Relaxed structures: In0.5625Ga0.4375As/In0.5Al0.4375Ga0.0625As0.5P0.5 on InP(001)

Each layer is strained to the substrate's lattice, and an alloy is one quasirandom cell.

Bulk In0.5Al0.4375Ga0.0625As0.5P0.5, strained in its (001) plane (7 Al, 8 As, 1 Ga, 8 In and 8 P atoms), relaxed in r2SCAN+rVV10:
32
Lattice="8.3226 0 0 0 8.3226 0 0 0 11.2641" pbc="T T T"
In 8.282 4.146 0.707
In 4.203 4.195 0.665
Al 4.246 8.302 0.705
In 8.237 0.009 0.755
As 2.2 8.226 2.081
P 6.111 0.008 2.203
As 2.093 4.252 2.201
As 6.225 4.144 2.319
Al 6.201 6.322 3.534
In 2.164 2.042 3.616
Ga 6.159 1.993 3.589
Al 2.119 6.279 3.562
As 8.312 6.374 4.837
As 8.206 1.965 4.956
As 4.174 6.254 4.96
P 4.287 2.064 5.068
Al 4.194 0.017 6.332
Al 4.244 4.141 6.302
In 8.236 4.204 6.33
Al 8.288 8.292 6.369
P 2.093 0.017 7.534
P 6.224 8.223 7.648
As 2.197 4.141 7.652
P 6.11 4.259 7.767
In 2.118 1.994 9.146
In 6.207 2.042 9.097
In 2.169 6.324 9.096
Al 6.16 6.28 9.055
As 8.206 6.255 10.418
P 8.309 2.062 10.532
P 4.296 6.375 10.54
P 4.182 1.961 10.648

A superlattice of the two layers (10 Al, 38 As, 13 Ga, 25 In and 10 P atoms), relaxed in r2SCAN:
96
Lattice="8.3226 0 0 0 8.3226 0 0 0 34.6203" pbc="T T T"
In 8.28 4.196 0.744
In 4.198 0.002 0.848
Ga 4.213 4.151 0.774
In 8.282 8.285 0.87
As 2.172 4.227 2.163
As 6.16 4.169 2.293
As 2.085 8.234 2.375
As 6.233 8.319 2.487
Ga 6.23 2.144 3.744
Ga 2.105 6.164 3.687
Ga 6.219 6.182 3.738
In 2.091 2.14 3.755
As 0.008 6.131 5.056
As 4.153 6.142 5.094
As 4.272 2.178 5.21
As 8.211 2.184 5.19
Ga 4.196 4.2 6.592
Ga 8.288 4.202 6.581
In 4.196 8.284 6.608
In 8.284 8.278 6.603
As 2.081 4.168 7.891
As 6.243 4.271 8.009
As 2.087 0.008 8.113
As 6.231 8.217 8.228
In 6.229 2.15 9.582
In 2.105 2.161 9.575
In 2.103 6.177 9.571
Ga 6.233 6.174 9.576
As 8.223 6.194 10.995
As 0.01 2.114 11.114
As 4.274 6.117 11.068
As 4.164 2.212 11.191
Ga 4.204 4.206 12.628
In 4.202 8.288 12.554
In 8.284 8.279 12.565
In 8.298 4.196 12.669
As 2.203 4.277 14.072
As 2.086 8.205 14.069
As 6.238 0.006 14.182
As 6.133 4.162 14.167
In 2.124 2.07 15.508
Ga 6.197 2.079 15.541
Ga 6.215 6.249 15.517
Ga 2.127 6.255 15.537
As 8.313 6.229 16.831
As 8.228 2.094 16.909
As 4.192 6.347 16.94
As 4.257 1.983 17.038
In 4.201 4.195 18.445
In 8.247 8.302 18.443
In 8.278 4.182 18.458
Al 4.238 8.297 18.452
As 2.189 8.239 19.818
P 6.126 8.308 19.921
As 2.083 4.243 19.962
As 6.232 4.158 20.078
Ga 6.166 1.983 21.316
Al 2.116 6.283 21.3
Al 6.201 6.325 21.288
In 2.149 2.038 21.371
As 8.314 6.38 22.581
As 8.198 1.962 22.705
As 4.169 6.258 22.7
P 4.291 2.061 22.797
Al 4.245 4.139 24.037
Al 4.193 0.02 24.067
In 8.235 4.208 24.067
Al 8.287 8.292 24.112
P 2.093 0.018 25.267
As 2.197 4.138 25.39
P 6.221 8.223 25.379
P 6.108 4.258 25.505
In 6.207 2.037 26.831
In 2.165 6.327 26.83
Al 6.156 6.286 26.785
In 2.114 1.988 26.882
As 8.2 6.27 28.15
P 8.306 2.047 28.269
P 4.296 6.386 28.267
P 4.18 1.952 28.378
In 4.203 4.197 29.632
In 8.276 4.148 29.68
Al 4.246 8.302 29.713
In 8.231 0.007 29.781
As 2.206 8.219 31.099
P 6.097 0.016 31.235
As 2.094 4.262 31.154
As 6.218 4.144 31.28
Al 6.196 6.293 32.518
Ga 6.138 2.031 32.601
In 2.167 2.068 32.581
Al 2.119 6.253 32.558
As 8.302 6.291 33.799
As 8.22 2.033 33.914
As 4.182 6.165 33.944
P 4.255 2.154 34.066
